Relaxed point defects in TeZn3I4 (I-4m2)

Each is one defect in a periodic cell, named by the atoms that it adds and removes. Nearby atoms may have rearranged, and its site needn't be the most stable one. Unless it was free, the lattice is the bulk crystal's, which may come from another functional.

Zn in place of one I atom (I35Te9Zn28, charge -1), loosely relaxed in r2SCAN+rVV10:
72
Lattice="12.5878 0 0 0 12.5878 0 6.2939 6.2939 15.5237" pbc="T T T"
Te 12.585 12.586 0.011
Te 4.194 12.586 0.059
Te 8.392 12.584 0.058
Zn 4.245 6.286 1.409
Zn 8.341 6.293 1.407
Zn 12.584 2.108 1.545
Zn 12.585 6.295 1.525
Zn 12.584 10.478 1.547
Zn 4.185 2.14 1.567
Zn 8.401 2.134 1.573
Zn 4.19 10.439 1.559
Zn 8.407 10.444 1.567
I 2.14 6.288 3.059
I 6.296 6.295 3.107
I 10.444 6.289 3.06
I 2.078 2.102 3.169
I 6.291 2.085 3.182
I 10.511 2.098 3.173
I 2.081 10.484 3.165
I 6.297 10.491 3.176
I 10.51 10.486 3.173
I 4.208 4.182 6.179
I 8.396 4.182 6.18
I 12.588 4.2 6.195
I 4.199 8.405 6.177
I 8.396 8.406 6.183
I 12.593 8.392 6.194
I 4.195 12.587 6.212
I 8.403 12.587 6.215
I 12.589 12.587 6.214
Zn 4.214 6.295 7.741
Zn 8.382 6.292 7.742
Zn 12.591 6.296 7.782
Zn 4.196 10.484 7.788
Zn 8.406 10.486 7.797
Zn 12.589 10.483 7.79
Zn 4.193 14.69 7.79
Zn 8.397 14.692 7.794
Zn 12.59 14.695 7.787
I 6.298 6.293 9.341
I 10.463 6.294 9.32
I 14.72 6.293 9.319
I 6.298 10.491 9.373
I 10.507 10.492 9.395
I 14.682 10.495 9.378
I 6.293 14.681 9.378
I 10.501 14.684 9.382
I 14.68 14.69 9.382
I 12.59 8.191 12.268
I 12.586 16.986 12.259
I 8.386 8.385 12.402
I 16.789 8.386 12.401
I 8.538 12.588 12.443
I 16.62 12.59 12.444
I 8.387 16.79 12.405
I 16.785 16.789 12.404
Zn 12.606 12.586 12.637
Zn 12.595 10.453 13.52
Zn 12.594 14.725 13.506
Zn 8.415 6.296 14.013
Zn 12.587 6.29 14.037
Zn 16.756 6.295 14.01
Zn 8.455 10.465 14.054
Zn 16.713 10.466 14.054
Zn 8.465 14.712 14.059
Zn 16.716 14.713 14.058
Te 10.608 10.432 15.466
Te 14.568 10.429 15.475
Te 6.291 10.49 15.51
Te 6.295 14.687 15.508
Te 10.618 14.73 15.469
Te 14.565 14.74 15.47

Zn in place of one I atom (I35Te9Zn28, charge +2, atomic moments summing to 0.5 μB), relaxed in r2SCAN+rVV10:
72
Lattice="12.5878 0 0 0 12.5878 0 6.2939 6.2939 15.5237" pbc="T T T"
Te 4.127 4.179 0.059
Te 4.138 8.409 0.051
Zn 8.418 2.082 1.528
Zn 12.583 2.092 1.514
Zn 12.57 6.304 1.539
Zn 8.428 10.527 1.521
Zn 12.574 10.513 1.517
Zn 4.235 1.942 1.642
Zn 8.382 6.3 1.573
Zn 4.229 10.647 1.64
Zn 4.181 6.291 1.677
I 2.103 2.126 3.114
I 6.334 2.116 3.145
I 10.504 2.109 3.114
I 10.483 6.306 3.133
I 2.099 10.476 3.113
I 6.34 10.493 3.135
I 10.5 10.502 3.121
I 2.057 6.3 3.161
I 6.301 6.306 3.168
I 12.615 4.18 6.148
I 12.612 8.377 6.142
I 12.628 12.577 6.137
I 4.229 4.174 6.172
I 8.437 4.179 6.159
I 4.227 8.383 6.168
I 8.436 8.382 6.152
I 4.239 12.573 6.162
I 8.436 12.577 6.153
Zn 4.229 6.28 7.744
Zn 8.421 6.281 7.731
Zn 12.625 6.28 7.723
Zn 8.432 10.481 7.733
Zn 12.634 10.48 7.716
Zn 8.432 14.669 7.737
Zn 12.638 14.668 7.724
Zn 4.235 10.48 7.752
Zn 4.232 14.663 7.754
I 6.33 6.282 9.32
I 10.526 6.281 9.314
I 14.708 6.279 9.32
I 6.345 10.476 9.33
I 10.541 10.477 9.317
I 14.709 10.475 9.32
I 6.343 14.669 9.329
I 10.543 14.666 9.32
I 14.711 14.655 9.33
I 8.394 8.394 12.312
I 12.55 8.435 12.327
I 16.771 8.391 12.311
I 16.783 12.589 12.311
I 8.396 16.794 12.306
I 12.561 16.761 12.321
I 16.768 16.795 12.312
I 8.73 12.589 12.423
Zn 11.136 12.583 13.712
Zn 8.349 6.298 13.918
Zn 12.622 6.304 13.929
Zn 16.802 6.303 13.903
Zn 16.774 10.476 13.877
Zn 16.79 14.706 13.871
Zn 8.308 10.348 13.998
Zn 8.319 14.843 13.991
Zn 12.591 10.235 14.146
Zn 12.605 14.997 14.169
Te 10.488 6.297 15.444
Te 6.289 6.3 15.482
Te 14.706 6.307 15.466
Te 14.715 10.514 15.508
Te 18.825 10.505 15.499
Te 14.732 14.676 15.509
Te 18.838 14.688 15.497

Zn in place of one Te atom (I36Te8Zn28, charge +2), relaxed in r2SCAN+rVV10:
72
Lattice="12.5878 0 0 0 12.5878 0 6.2939 6.2939 15.5237" pbc="T T T"
Te 8.372 4.212 0.008
Te 8.374 8.374 0.009
Te 4.199 12.593 0.049
Te 8.381 12.59 0.103
Zn 11.7 12.588 0.697
Zn 4.203 10.431 1.544
Zn 4.192 2.163 1.551
Zn 8.325 2.178 1.586
Zn 4.199 6.294 1.573
Zn 8.378 6.291 1.587
Zn 12.586 6.292 1.558
Zn 8.324 10.412 1.582
Zn 12.579 2.344 1.711
Zn 12.597 10.233 1.714
I 2.084 2.036 3.148
I 2.089 6.295 3.139
I 10.498 6.303 3.145
I 2.099 10.558 3.147
I 6.255 2.097 3.175
I 10.46 2.069 3.183
I 6.285 6.298 3.165
I 6.26 10.502 3.175
I 10.47 10.546 3.169
I 4.2 4.183 6.161
I 8.397 4.193 6.163
I 12.6 4.188 6.177
I 4.192 8.394 6.162
I 8.401 8.401 6.158
I 12.593 8.396 6.176
I 4.194 12.582 6.189
I 8.39 12.587 6.184
I 12.592 12.59 6.207
Zn 4.187 6.289 7.734
Zn 8.403 6.298 7.737
Zn 12.599 6.294 7.757
Zn 4.186 10.475 7.764
Zn 8.4 10.481 7.764
Zn 12.591 10.479 7.779
Zn 4.194 14.69 7.762
Zn 8.406 14.697 7.762
Zn 12.597 14.699 7.786
I 6.295 6.289 9.311
I 10.491 6.291 9.335
I 14.698 6.293 9.341
I 6.293 10.489 9.342
I 6.299 14.681 9.339
I 10.489 10.486 9.354
I 14.691 10.484 9.361
I 10.493 14.69 9.356
I 14.701 14.683 9.364
I 8.335 8.421 12.323
I 8.332 16.753 12.318
I 12.609 8.381 12.392
I 16.847 8.383 12.404
I 8.368 12.583 12.357
I 12.581 12.592 12.361
I 16.778 12.588 12.373
I 12.606 16.801 12.39
I 16.845 16.795 12.412
Zn 8.967 6.291 13.552
Zn 16.51 6.298 13.84
Zn 12.592 6.299 13.973
Zn 8.439 10.512 13.963
Zn 12.587 10.506 13.952
Zn 16.73 10.516 13.977
Zn 8.44 14.66 13.954
Zn 12.586 14.678 13.951
Zn 16.737 14.658 13.983
Te 6.291 10.481 15.474
Te 10.499 10.507 15.516
Te 6.299 14.692 15.475
Te 10.496 14.67 15.516

Zn in place of one Te atom (I36Te8Zn28, charge -2), loosely relaxed in r2SCAN+rVV10:
72
Lattice="12.5878 0 0 0 12.5878 0 6.2939 6.2939 15.5237" pbc="T T T"
Te 8.365 4.203 0.018
Te 4.23 8.359 0.004
Te 4.152 4.114 0.062
Te 12.51 4.14 0.171
Zn 12.021 12.75 0.417
Zn 0.968 10.883 1.024
Zn 8.572 10.633 1.309
Zn 8.417 2.036 1.538
Zn 4.172 6.256 1.523
Zn 8.391 6.337 1.509
Zn 12.552 6.358 1.475
Zn 4.446 10.538 1.525
Zn 4.149 1.936 1.559
Zn 12.486 1.945 1.793
I 10.864 10.836 2.593
I 6.28 2.018 3.126
I 2.07 6.307 3.131
I 6.288 6.281 3.131
I 10.464 6.534 3.137
I 6.589 10.474 3.065
I 2.391 10.432 3.213
I 2.134 2.162 3.276
I 10.301 2.377 3.352
I 12.543 12.605 6.144
I 4.176 4.235 6.22
I 12.553 4.242 6.2
I 8.33 4.264 6.242
I 4.189 8.402 6.222
I 8.367 8.42 6.211
I 12.556 8.426 6.182
I 4.183 12.594 6.201
I 8.371 12.606 6.179
Zn 12.546 14.693 7.741
Zn 4.17 6.316 7.823
Zn 8.349 6.34 7.83
Zn 12.526 6.333 7.785
Zn 4.186 10.512 7.798
Zn 8.36 10.53 7.779
Zn 12.552 10.533 7.757
Zn 4.17 14.696 7.772
Zn 8.351 14.705 7.76
I 14.643 10.516 9.342
I 6.265 14.691 9.349
I 10.458 14.708 9.341
I 14.635 14.69 9.329
I 6.26 6.324 9.414
I 10.452 6.327 9.4
I 14.626 6.319 9.364
I 6.283 10.506 9.376
I 10.463 10.514 9.355
I 16.654 16.679 12.228
I 16.653 8.468 12.29
I 12.426 8.424 12.395
I 8.438 12.338 12.424
I 16.847 12.531 12.4
I 12.6 12.579 12.394
I 8.317 16.608 12.374
I 12.517 16.82 12.427
I 8.139 8.071 12.742
Zn 17.35 6.259 13.74
Zn 16.891 14.684 13.932
Zn 16.806 10.431 14.035
Zn 12.534 10.484 14.027
Zn 8.404 14.483 13.953
Zn 12.612 14.699 13.985
Zn 12.517 6.357 14.134
Zn 8.272 10.285 14.126
Zn 7.331 18.236 14.283
Te 14.827 6.412 15.306
Te 6.369 14.736 15.503
Te 14.757 14.704 15.453
Te 10.324 18.815 15.48

Zn in place of one Te atom (I36Te8Zn28, charge -4), loosely relaxed in r2SCAN+rVV10:
72
Lattice="12.5878 0 0 0 12.5878 0 6.2939 6.2939 15.5237" pbc="T T T"
Te 8.435 4.138 0.005
Te 4.147 8.442 0.006
Te 8.42 8.425 0.008
Te 12.581 8.51 0.013
Zn 12.382 12.517 0.233
Zn 12.597 6.294 1.278
Zn 12.826 1.763 1.541
Zn 4.175 1.988 1.536
Zn 4.159 6.299 1.467
Zn 8.43 6.28 1.469
Zn 4.079 10.604 1.544
Zn 8.524 1.971 1.551
Zn 8.423 10.59 1.558
Zn 12.438 10.758 1.689
I 6.339 2.08 3.084
I 2.059 6.294 3.062
I 6.295 6.29 3.079
I 10.537 6.255 3.054
I 6.248 10.509 3.103
I 2.263 2.23 3.331
I 10.445 2.155 3.291
I 2.147 10.401 3.301
I 10.297 10.317 3.385
I 12.577 12.592 6.102
I 4.209 4.236 6.225
I 8.399 4.208 6.216
I 12.572 4.231 6.185
I 8.35 8.346 6.25
I 4.192 8.376 6.21
I 12.58 8.359 6.173
I 4.194 12.592 6.181
I 8.398 12.588 6.195
Zn 12.579 10.512 7.714
Zn 12.555 14.664 7.705
Zn 4.209 6.313 7.836
Zn 12.586 6.304 7.793
Zn 4.196 10.502 7.767
Zn 8.39 10.496 7.788
Zn 4.194 14.684 7.762
Zn 8.382 14.674 7.772
Zn 8.368 6.268 7.86
I 6.281 10.509 9.345
I 10.514 10.481 9.344
I 14.662 10.485 9.326
I 6.289 14.695 9.346
I 10.492 14.69 9.345
I 14.643 14.66 9.306
I 6.278 6.289 9.447
I 10.51 6.282 9.394
I 14.664 6.293 9.389
I 16.711 8.441 12.246
I 8.446 8.575 12.184
I 16.66 16.63 12.184
I 8.377 16.777 12.287
I 16.769 12.555 12.387
I 8.401 12.652 12.368
I 12.567 8.335 12.507
I 12.59 12.594 12.45
I 12.54 16.833 12.491
Zn 17.409 6.162 13.811
Zn 8.338 10.514 13.931
Zn 8.326 14.796 13.945
Zn 7.624 6.601 13.998
Zn 16.843 10.407 13.956
Zn 12.594 10.453 14.046
Zn 16.841 14.704 13.959
Zn 12.579 14.735 14.051
Zn 12.551 6.28 14.402
Te 10.187 6.3 15.447
Te 14.915 6.271 15.442
Te 6.311 10.378 15.517
Te 10.454 10.457 15.522

Zn in place of one Te atom (I36Te8Zn28, charge +1, atomic moments summing to 0.5 μB), relaxed in r2SCAN+rVV10:
72
Lattice="12.5878 0 0 0 12.5878 0 6.2939 6.2939 15.5237" pbc="T T T"
Te 12.554 4.103 0.016
Te 8.376 4.201 0.004
Te 4.193 8.387 0.004
Te 8.378 8.397 0.009
Te 12.559 8.511 0.075
Zn 12.247 12.528 0.084
Te 4.173 12.579 0.071
Zn 8.36 2.082 1.504
Zn 12.556 6.299 1.544
Zn 8.398 10.502 1.534
Zn 4.197 2.153 1.566
Zn 4.177 6.296 1.563
Zn 8.362 6.302 1.558
Zn 4.204 10.43 1.597
Zn 12.611 2.124 1.711
Zn 12.67 10.621 1.708
I 10.468 2.002 3.144
I 6.296 2.095 3.141
I 2.069 6.262 3.138
I 10.47 6.261 3.144
I 6.318 10.525 3.148
I 2.12 2.024 3.2
I 6.268 6.302 3.157
I 10.485 10.485 3.168
I 2.165 10.469 3.256
I 4.196 4.184 6.186
I 8.391 4.186 6.174
I 12.582 4.188 6.192
I 4.195 8.387 6.184
I 8.391 8.392 6.174
I 12.587 8.39 6.189
I 4.208 12.59 6.214
I 8.392 12.585 6.189
I 12.583 12.588 6.207
Zn 8.384 6.29 7.746
Zn 4.182 6.286 7.76
Zn 12.582 6.291 7.768
Zn 4.188 10.477 7.775
Zn 8.393 10.483 7.764
Zn 12.581 10.481 7.779
Zn 4.19 14.692 7.789
Zn 8.39 14.683 7.768
Zn 12.587 14.69 7.788
I 6.289 6.29 9.332
I 10.472 6.289 9.343
I 14.678 6.29 9.35
I 6.298 10.496 9.345
I 10.48 10.488 9.36
I 14.68 10.499 9.354
I 6.298 14.683 9.359
I 10.481 14.687 9.36
I 14.682 14.686 9.371
I 16.672 8.469 12.27
I 16.706 16.785 12.331
I 8.221 8.397 12.365
I 12.489 8.374 12.393
I 8.357 12.588 12.423
I 12.583 12.59 12.376
I 16.815 12.621 12.431
I 8.232 16.758 12.396
I 12.503 16.798 12.39
Zn 8.831 6.293 13.66
Zn 16.842 6.372 13.811
Zn 12.593 6.29 14.001
Zn 8.383 10.494 14.013
Zn 12.589 10.493 13.96
Zn 16.741 10.483 13.957
Zn 12.588 14.688 13.97
Zn 16.771 14.742 13.998
Zn 8.355 14.657 14.052
Te 14.751 6.29 15.474
Te 10.486 10.497 15.519

Zn in place of one Te atom (I36Te8Zn28, charge -1, atomic moments summing to 0.6 μB), relaxed in r2SCAN+rVV10:
72
Lattice="12.5878 0 0 0 12.5878 0 6.2939 6.2939 15.5237" pbc="T T T"
Te 8.308 4.268 0.009
Te 4.3 8.287 0.002
Te 4.124 4.077 0.066
Te 12.436 4.202 0.099
Te 4.179 12.461 0.062
Zn 12.222 12.653 0.215
Zn 0.822 10.619 0.965
Zn 8.585 10.649 1.336
Zn 8.381 6.388 1.522
Zn 4.083 1.958 1.606
Zn 12.317 2.019 1.569
Zn 8.275 2.148 1.563
Zn 4.191 6.206 1.554
Zn 12.564 6.313 1.587
Zn 4.483 10.396 1.584
I 10.971 10.914 2.489
I 2.344 10.372 3.128
I 6.626 10.452 3.114
I 1.972 2.041 3.156
I 6.19 2.074 3.185
I 2.093 6.24 3.167
I 6.301 6.288 3.15
I 10.457 6.526 3.159
I 10.273 2.326 3.257
I 12.541 12.614 6.148
I 4.166 4.224 6.205
I 12.553 4.236 6.19
I 8.347 4.254 6.226
I 4.194 8.408 6.202
I 8.383 8.421 6.203
I 12.57 8.43 6.167
I 4.16 12.599 6.19
I 8.361 12.618 6.181
Zn 12.548 10.531 7.743
Zn 12.549 14.701 7.748
Zn 4.193 6.315 7.797
Zn 8.363 6.34 7.813
Zn 12.552 6.339 7.771
Zn 4.171 10.51 7.782
Zn 8.351 10.529 7.766
Zn 4.172 14.7 7.775
Zn 8.358 14.715 7.771
I 14.654 6.329 9.348
I 10.456 10.512 9.333
I 14.636 10.529 9.329
I 10.461 14.701 9.349
I 14.647 14.718 9.34
I 6.275 6.334 9.399
I 10.467 6.321 9.38
I 6.272 10.505 9.364
I 6.269 14.708 9.363
I 16.588 8.555 12.309
I 12.357 8.434 12.363
I 8.442 12.255 12.407
I 12.594 12.578 12.376
I 16.81 12.659 12.358
I 12.594 16.788 12.377
I 16.823 16.888 12.4
I 8.442 16.575 12.457
I 8.045 7.932 12.899
Zn 8.501 14.4 13.926
Zn 16.926 14.774 13.935
Zn 12.467 6.326 13.953
Zn 16.893 6.538 14.007
Zn 12.486 10.499 14.008
Zn 16.714 10.576 13.981
Zn 12.673 14.682 13.97
Zn 8.251 10.245 14.143
Zn 8.047 18.248 14.564
Te 14.61 6.463 15.396
Te 6.433 14.589 15.464
Te 14.801 14.749 15.461

Zn in place of one Te atom (I36Te8Zn28, charge -3, atomic moments summing to 0.6 μB), loosely relaxed in r2SCAN+rVV10:
72
Lattice="12.5878 0 0 0 12.5878 0 6.2939 6.2939 15.5237" pbc="T T T"
Te 0.029 4.092 0.038
Te 8.44 4.13 0.003
Te 4.184 4.194 0.009
Te 8.384 8.399 0.011
Te 4.131 8.451 0.014
Te 12.541 8.486 0.069
Zn 12.418 12.494 0.25
Zn 12.574 6.28 1.372
Zn 13.042 1.759 1.475
Zn 8.575 1.947 1.502
Zn 4.25 2.008 1.522
Zn 4.163 6.323 1.496
Zn 8.418 6.262 1.488
Zn 4.02 10.625 1.512
Zn 8.359 10.584 1.524
Zn 12.265 10.728 1.697
I 6.409 2.073 3.061
I 10.506 6.235 3.102
I 2.066 6.32 3.096
I 6.293 6.3 3.099
I 6.184 10.536 3.066
I 10.558 2.087 3.174
I 2.053 10.451 3.241
I 2.339 2.237 3.326
I 10.223 10.302 3.378
I 12.57 12.587 6.138
I 4.22 4.236 6.228
I 8.398 4.195 6.204
I 12.573 4.213 6.177
I 8.34 8.343 6.248
I 4.187 8.386 6.205
I 12.575 8.373 6.184
I 4.188 12.592 6.187
I 8.383 12.581 6.189
Zn 12.586 10.505 7.734
Zn 12.555 14.673 7.726
Zn 4.207 6.318 7.823
Zn 8.372 6.257 7.836
Zn 12.58 6.291 7.781
Zn 4.194 10.503 7.77
Zn 8.381 10.491 7.776
Zn 4.194 14.686 7.765
Zn 8.38 14.668 7.769
I 6.282 10.503 9.346
I 10.502 10.499 9.334
I 14.665 10.487 9.337
I 6.287 14.692 9.345
I 10.486 14.686 9.349
I 14.647 14.664 9.311
I 6.284 6.285 9.421
I 10.5 6.281 9.384
I 14.666 6.292 9.372
I 8.439 8.594 12.246
I 16.677 16.605 12.222
I 16.745 8.399 12.279
I 16.783 12.522 12.413
I 12.577 12.59 12.433
I 8.376 12.7 12.407
I 8.348 16.841 12.362
I 12.577 8.358 12.469
I 12.542 16.81 12.46
Zn 17.468 6.091 13.785
Zn 7.614 6.702 14.007
Zn 16.856 10.378 13.982
Zn 12.604 10.466 14.038
Zn 8.347 10.578 13.978
Zn 12.551 14.716 14.041
Zn 16.818 14.657 13.991
Zn 8.296 14.835 13.999
Zn 12.568 6.284 14.276
Te 14.914 6.243 15.388
Te 10.23 6.34 15.411

I in place of one Te atom (I73Te17Zn54, charge +1), relaxed in r2SCAN+rVV10:
144
Lattice="-12.5878 12.5878 0 -6.2939 6.2939 -15.5237 -8.3919 -16.7838 0" pbc="T T T"
Te -23.072 2.098 -15.487
Te -18.889 2.098 -15.521
Te -14.692 2.1 -15.521
Te -23.073 6.307 -15.518
Te -14.687 6.29 -15.516
Te -10.505 6.293 -15.492
Te -14.696 10.489 -15.52
Zn -18.889 -4.181 -13.959
Zn -14.693 -4.182 -13.982
Zn -23.055 -0.033 -13.97
Zn -18.872 -0.004 -13.977
Zn -14.689 0.004 -13.969
Zn -10.489 -0.012 -13.972
Zn -23.062 4.229 -13.967
Zn -18.879 4.199 -13.979
Zn -14.694 4.191 -13.965
Zn -10.509 4.163 -13.973
Zn -23.086 8.409 -13.96
Zn -18.886 8.396 -13.975
Zn -14.694 8.39 -13.972
Zn -10.509 8.421 -13.977
Zn -18.887 12.574 -13.976
Zn -14.687 12.578 -13.969
Zn -14.678 -8.206 -13.857
Zn -18.879 16.593 -13.858
I -12.581 -8.427 -12.355
I -16.781 -4.218 -12.377
I -12.605 -4.215 -12.377
I -25.169 0.037 -12.363
I -20.978 0.002 -12.371
I -16.785 -0.008 -12.371
I -12.585 -0.008 -12.376
I -8.388 0.023 -12.377
I -20.983 4.198 -12.369
I -16.789 4.195 -12.369
I -12.583 4.194 -12.367
I -8.396 4.231 -12.365
I -20.985 8.402 -12.374
I -16.789 8.403 -12.372
I -12.585 8.391 -12.373
I -8.397 8.355 -12.366
I -16.792 12.61 -12.38
I -12.595 12.589 -12.37
I -10.489 -6.295 -9.353
I -18.882 -2.099 -9.353
I -10.49 -2.1 -9.351
I -10.489 2.098 -9.351
I -6.291 2.098 -9.351
I -14.69 6.292 -9.351
I -14.684 10.487 -9.351
I -10.495 10.489 -9.352
I -14.688 -6.296 -9.348
I -23.074 -2.096 -9.35
I -14.694 -2.093 -9.344
I -23.071 2.098 -9.342
I -18.877 2.096 -9.349
I -14.692 2.099 -9.348
I -18.877 6.295 -9.348
I -10.498 6.299 -9.343
I -6.293 6.29 -9.345
I -18.878 10.489 -9.347
Zn -14.68 -8.393 -7.761
Zn -10.495 -8.383 -7.756
Zn -18.877 -4.195 -7.768
Zn -14.679 -4.191 -7.762
Zn -10.487 -4.197 -7.764
Zn -23.078 -0.001 -7.757
Zn -18.872 -0.004 -7.767
Zn -14.685 0.006 -7.755
Zn -10.487 -0.005 -7.765
Zn -6.305 -0.002 -7.76
Zn -18.878 4.196 -7.764
Zn -14.69 4.195 -7.761
Zn -10.489 4.192 -7.759
Zn -6.293 4.187 -7.759
Zn -18.883 8.392 -7.758
Zn -14.686 8.386 -7.768
Zn -10.491 8.4 -7.756
Zn -14.688 12.585 -7.77
I -12.588 -12.584 -6.172
I -12.591 -8.389 -6.17
I -8.393 -8.385 -6.177
I -16.783 -4.204 -6.177
I -12.586 -4.199 -6.176
I -8.393 -4.194 -6.174
I -20.976 0.003 -6.177
I -16.785 0.001 -6.17
I -12.583 -0.005 -6.175
I -8.395 0.003 -6.172
I -4.197 0.006 -6.18
I -16.785 4.195 -6.172
I -12.588 4.19 -6.176
I -8.39 4.193 -6.175
I -16.779 8.391 -6.175
I -12.589 8.387 -6.173
I -8.39 8.386 -6.175
I -12.587 12.586 -6.181
I -10.459 -14.673 -3.166
I -10.489 -10.49 -3.153
I -10.5 -6.291 -3.15
I -6.287 -6.292 -3.153
I -18.921 -2.094 -3.168
I -18.889 2.096 -3.156
I -14.696 2.101 -3.157
I -14.684 6.299 -3.157
I -10.493 6.295 -3.159
I -6.299 6.297 -3.152
I -14.652 10.488 -3.164
I -10.528 10.478 -3.162
I -14.706 -6.288 -3.148
I -14.71 -2.096 -3.144
I -10.493 -2.098 -3.146
I -6.273 -2.092 -3.145
I -10.484 2.098 -3.148
I -6.281 2.101 -3.147
Zn -18.69 -4.198 -1.673
Zn -2.296 0.009 -1.673
Zn -14.673 -8.392 -1.558
Zn -10.499 -8.379 -1.551
Zn -6.295 -8.388 -1.552
Zn -14.68 -4.193 -1.552
Zn -6.31 -4.195 -1.555
Zn -18.851 0.014 -1.557
Zn -14.68 0.01 -1.551
Zn -10.487 -0.004 -1.551
Zn -6.314 0.008 -1.551
Zn -14.693 4.193 -1.555
Zn -10.493 4.193 -1.551
Zn -6.319 4.204 -1.554
Zn -14.725 8.377 -1.555
Zn -10.454 8.363 -1.553
Zn -10.528 -12.563 -1.55
Zn -10.497 -4.193 -1.549
I -8.391 -16.781 -0.004
Te -8.394 -12.58 -0.037
Te -12.589 -8.394 0.001
Te -8.396 -8.388 -0.006
Te -4.199 -8.394 -0.005
Te -4.209 -4.206 0
Te -12.588 0.002 0
Te -12.594 4.197 -0.007
Te -4.217 4.211 0.001
Te -12.59 8.381 -0.038
Te -8.379 8.381 -0.001
